Relaxed structures: Im-3m Mo(110) on I41/amd ScPO4(100)

11 cells of Mo(110) on 2 of ScPO4(100), with [3-3-1] along [010]; the film is strained by +3.5% and −4.7% in the plane and +0.6% along its normal. The learned potential PET-MAD placed the film on the substrate, for up to three pairs of terminations. DFT then relaxed up to 6 Å on each side of the interface, with the rest of the substrate held and the rest of the film rigid, and the same atoms of each slab alone.

The interface (Mo66O96P24Sc24), relaxed in r2SCAN+rVV10:
210
Lattice="0 6.5622 0 -11.5947 0 0 0 0 44.8" pbc="T T F"
O -6.194 0 6.54
O -0.397 0 6.54
O -6.851 3.28 6.538
O -1.054 3.28 6.538
O -8.265 1.168 7.613
O -2.468 1.168 7.613
O -10.575 2.113 7.611
O -4.778 2.113 7.611
P -5.801 3.281 7.625
P -0.004 3.281 7.625
O -10.576 4.449 7.609
O -4.778 4.449 7.609
O -8.267 5.394 7.608
O -2.47 5.394 7.608
P -7.244 6.561 7.626
P -1.446 6.561 7.626
Sc -8.605 3.281 7.786
Sc -2.807 3.281 7.786
Sc -10.237 6.561 7.783
Sc -4.44 6.561 7.783
O -6.705 3.282 8.908
O -0.907 3.282 8.908
O -6.34 6.56 8.908
O -0.543 6.56 8.908
O -9.16 3.282 9.812
O -3.363 3.282 9.812
O -9.683 6.561 9.811
O -3.886 6.561 9.811
P -8.701 0 10.997
Sc -5.817 0.001 10.985
P -2.904 0 10.997
Sc -0.02 0.001 10.985
O -7.731 1.189 10.996
O -1.933 1.189 10.996
O -11.112 2.093 10.996
O -5.315 2.093 10.996
P -10.141 3.281 10.998
Sc -7.224 3.283 10.985
P -4.344 3.281 10.998
Sc -1.427 3.283 10.985
O -11.112 4.469 10.998
O -5.314 4.469 10.998
O -7.73 5.374 10.998
O -1.932 5.374 10.998
O -9.668 0 12.184
O -3.871 0 12.184
O -9.173 3.281 12.184
O -3.376 3.281 12.184
O -6.275 0 13.093
O -0.477 0 13.093
O -6.769 3.281 13.093
O -0.972 3.281 13.093
Sc -10.145 0 14.279
P -7.247 0 14.279
Sc -4.348 0 14.279
P -1.449 0 14.279
O -8.219 1.186 14.279
O -2.421 1.186 14.279
O -10.623 2.095 14.279
O -4.825 2.095 14.279
Sc -8.696 3.281 14.279
P -5.797 3.281 14.279
Sc -2.899 3.281 14.279
P 0 3.281 14.279
O -10.623 4.467 14.279
O -4.825 4.467 14.279
O -8.219 5.376 14.279
O -2.421 5.376 14.279
O -6.275 0 15.465
O -0.477 0 15.465
O -6.769 3.281 15.465
O -0.972 3.281 15.465
O -9.668 0 16.374
O -3.871 0 16.374
O -9.173 3.281 16.374
O -3.376 3.281 16.374
P -8.696 0 17.56
Sc -5.797 0 17.56
P -2.899 0 17.56
Sc 0 0 17.56
O -7.724 1.186 17.56
O -1.927 1.186 17.56
O -11.117 2.095 17.56
O -5.32 2.095 17.56
P -10.145 3.281 17.56
Sc -7.247 3.281 17.56
P -4.348 3.281 17.56
Sc -1.449 3.281 17.56
O -11.117 4.467 17.56
O -5.32 4.467 17.56
O -7.724 5.376 17.56
O -1.927 5.376 17.56
O -9.668 0 18.746
O -3.871 0 18.746
O -9.173 3.281 18.746
O -3.376 3.281 18.746
O -6.275 0 19.655
O -0.477 0 19.655
O -6.769 3.281 19.655
O -0.972 3.281 19.655
Sc -8.688 3.287 20.838
P -5.795 3.287 20.844
Sc -2.895 3.286 20.825
P -0.001 3.286 20.848
O -10.61 4.466 20.829
O -4.815 4.469 20.813
O -8.231 5.378 20.829
O -2.432 5.374 20.813
Sc -10.153 6.556 20.838
P -7.246 6.557 20.848
Sc -4.351 6.557 20.825
P -1.452 6.556 20.844
O -8.218 1.188 20.866
O -2.418 1.189 20.85
O -10.623 2.093 20.866
O -4.829 2.092 20.85
O -6.765 3.322 22.035
O -0.976 3.319 22.035
O -6.271 6.524 22.035
O -0.481 6.522 22.035
O -9.161 3.349 22.949
O -3.404 3.334 22.894
O -9.68 6.494 22.949
O -3.843 6.509 22.894
O -7.717 1.183 24.033
O -11.125 2.098 24.032
O -5.354 2.106 24.049
P -8.696 0.012 24.118
P -2.885 0.006 24.085
O -1.893 1.175 24.051
P -10.146 3.269 24.118
P -4.363 3.274 24.084
Sc -11.583 0.013 24.166
Sc -5.781 0.015 24.152
Sc -7.259 3.268 24.166
Sc -1.466 3.265 24.152
O -11.102 4.463 24.237
O -5.317 4.472 24.23
O -7.74 5.381 24.237
O -1.931 5.37 24.229
O -3.914 0.095 25.223
O -3.333 3.184 25.223
O -9.688 0.148 25.314
O -9.155 3.133 25.314
Mo -9.423 1.639 27.222
Mo -4.146 0.475 27.291
Mo -3.106 2.805 27.291
Mo -8.396 4.005 27.31
Mo -10.452 5.837 27.309
Mo -1.002 1.067 27.378
Mo -6.249 2.212 27.378
Mo -11.556 3.458 27.397
Mo -5.274 4.604 27.389
Mo -1.978 5.236 27.39
Mo -7.292 6.383 27.397
Mo -5.742 0.14 29.534
Mo -2.578 0.761 29.528
Mo -10.996 1.335 29.492
Mo -7.852 1.944 29.493
Mo -4.675 2.518 29.529
Mo -1.511 3.139 29.535
Mo -9.943 3.728 29.513
Mo -6.778 4.317 29.53
Mo -3.627 4.921 29.502
Mo -0.475 5.524 29.53
Mo -8.905 6.113 29.513
Mo -4.152 0.444 31.764
Mo -0.992 1.047 31.764
Mo -9.424 1.639 31.753
Mo -6.261 2.232 31.764
Mo -3.101 2.835 31.764
Mo -11.53 3.429 31.757
Mo -8.37 4.02 31.756
Mo -5.207 4.62 31.757
Mo -2.046 5.221 31.756
Mo -10.478 5.821 31.756
Mo -7.318 6.412 31.757
Mo -5.735 0.148 34.011
Mo -2.572 0.745 34.011
Mo -11.005 1.341 34.011
Mo -7.843 1.938 34.011
Mo -4.681 2.534 34.011
Mo -1.518 3.131 34.011
Mo -9.951 3.728 34.011
Mo -6.789 4.324 34.011
Mo -3.627 4.921 34.011
Mo -0.464 5.517 34.011
Mo -8.897 6.114 34.011
Mo -4.151 0.446 36.241
Mo -0.989 1.042 36.241
Mo -9.421 1.639 36.241
Mo -6.259 2.235 36.241
Mo -3.097 2.832 36.241
Mo -11.529 3.429 36.241
Mo -8.367 4.025 36.241
Mo -5.205 4.622 36.241
Mo -2.043 5.218 36.241
Mo -10.475 5.815 36.241
Mo -7.313 6.411 36.241
Mo -5.73 0.145 38.394
Mo -2.568 0.742 38.394
Mo -11 1.338 38.394
Mo -7.838 1.935 38.394
Mo -4.676 2.531 38.394
Mo -1.514 3.128 38.394
Mo -9.946 3.724 38.394
Mo -6.784 4.321 38.394
Mo -3.622 4.918 38.394
Mo -0.46 5.514 38.394
Mo -8.892 6.111 38.394

The strained slab of Im-3m Mo(110) alone (Mo66), relaxed in r2SCAN+rVV10:
66
Lattice="0 6.5622 0 -11.5947 0 0 0 0 24" pbc="T T F"
Mo -4.158 0.444 6.459
Mo -0.997 1.042 6.459
Mo -9.431 1.639 6.459
Mo -6.268 2.236 6.46
Mo -3.105 2.831 6.46
Mo -11.536 3.427 6.46
Mo -8.375 4.024 6.459
Mo -5.214 4.622 6.459
Mo -2.052 5.219 6.46
Mo -10.484 5.815 6.46
Mo -7.32 6.41 6.46
Mo -5.743 0.147 8.613
Mo -2.581 0.743 8.613
Mo -11.013 1.34 8.613
Mo -7.851 1.937 8.613
Mo -4.689 2.533 8.612
Mo -1.527 3.129 8.612
Mo -9.959 3.726 8.613
Mo -6.797 4.323 8.613
Mo -3.635 4.92 8.613
Mo -0.473 5.516 8.612
Mo -8.905 6.112 8.612
Mo -4.162 0.445 10.853
Mo -0.999 1.042 10.853
Mo -9.432 1.638 10.853
Mo -6.27 2.235 10.852
Mo -3.108 2.831 10.853
Mo -11.54 3.428 10.852
Mo -8.378 4.025 10.853
Mo -5.216 4.621 10.853
Mo -2.054 5.218 10.853
Mo -10.486 5.814 10.853
Mo -7.324 6.411 10.852
Mo -5.745 0.147 13.115
Mo -2.583 0.744 13.115
Mo -11.015 1.34 13.115
Mo -7.853 1.937 13.115
Mo -4.691 2.533 13.115
Mo -1.528 3.13 13.115
Mo -9.961 3.726 13.115
Mo -6.799 4.323 13.115
Mo -3.637 4.919 13.115
Mo -0.475 5.516 13.115
Mo -8.907 6.113 13.115
Mo -4.161 0.444 15.345
Mo -0.999 1.041 15.345
Mo -9.431 1.638 15.345
Mo -6.269 2.234 15.345
Mo -3.107 2.831 15.345
Mo -11.54 3.427 15.345
Mo -8.377 4.024 15.345
Mo -5.215 4.62 15.345
Mo -2.053 5.217 15.345
Mo -10.486 5.814 15.345
Mo -7.323 6.41 15.345
Mo -5.74 0.144 17.498
Mo -2.578 0.74 17.498
Mo -11.01 1.337 17.498
Mo -7.848 1.933 17.498
Mo -4.686 2.53 17.498
Mo -1.524 3.127 17.498
Mo -9.956 3.723 17.498
Mo -6.794 4.32 17.498
Mo -3.632 4.916 17.498
Mo -0.47 5.513 17.498
Mo -8.902 6.109 17.498
